Relaxed surfaces of Hf2Te (C2/m)

Miller indices refer to the conventional cell with roughly a = 15.2 Å, b = 3.7 Å, c = 10.1 Å, beta = 90.3°. A slab's termination, or an adsorbate's site, needn't be the most stable one. Unless it was free, the lattice is the bulk crystal's, which may come from another functional.

A (001) slab with OH added as an adsorbate (HHf16OTe8), relaxed in RPBE with the first 12 atoms held:
26
Lattice="7.5484 0 0 -1.8871 7.7179 0 0 0 22.6336" pbc="T T F"
Te 1.887 5.592 6.228
Te 5.662 5.592 6.228
Hf 0 3.415 6.596
Hf 3.774 3.415 6.596
Te 1.887 1.207 6.889
Te 5.661 1.207 6.889
Hf 0 6.307 8.502
Hf 3.775 6.307 8.502
Hf 1.887 3.778 8.891
Hf 5.661 3.778 8.891
Hf 0 1.315 9.227
Hf 3.774 1.315 9.227
Hf 1.883 6.5 10.904
Hf 5.665 6.501 10.911
Hf 3.769 4.052 11.25
Hf 0.004 4.059 11.251
Hf 1.883 1.544 11.62
Hf 5.666 1.528 11.618
Te 0 6.617 13.236
Te 3.773 6.61 13.226
Hf 1.89 4.407 13.531
Te -0.022 2.238 13.87
Te 3.797 2.232 13.869
Hf 5.657 4.485 13.962
O 5.66 4.86 15.867
H 5.669 5.335 16.704

A (001) slab with OH added as an adsorbate (HHf16OTe8), relaxed in RPBE with the first 12 atoms held:
26
Lattice="7.5484 0 0 -1.8871 7.7179 0 0 0 22.6336" pbc="T T F"
Te 1.887 5.592 6.228
Te 5.662 5.592 6.228
Hf 0 3.415 6.596
Hf 3.774 3.415 6.596
Te 1.887 1.207 6.889
Te 5.661 1.207 6.889
Hf 0 6.307 8.502
Hf 3.775 6.307 8.502
Hf 1.887 3.778 8.891
Hf 5.661 3.778 8.891
Hf 0 1.315 9.227
Hf 3.774 1.315 9.227
Hf 1.934 6.478 10.899
Hf 5.62 6.493 10.907
Hf -0.025 4.049 11.318
Hf 3.801 4.051 11.303
Hf 5.608 1.498 11.61
Hf 1.927 1.575 11.586
Te 0.025 6.76 13.085
Te 3.757 6.448 13.348
Te -0.024 1.979 13.757
Hf 1.6 4.431 13.813
Hf 5.941 4.457 13.824
Te 3.779 2.457 13.976
O 0.008 4.71 15.354
H 0.002 3.986 16.005
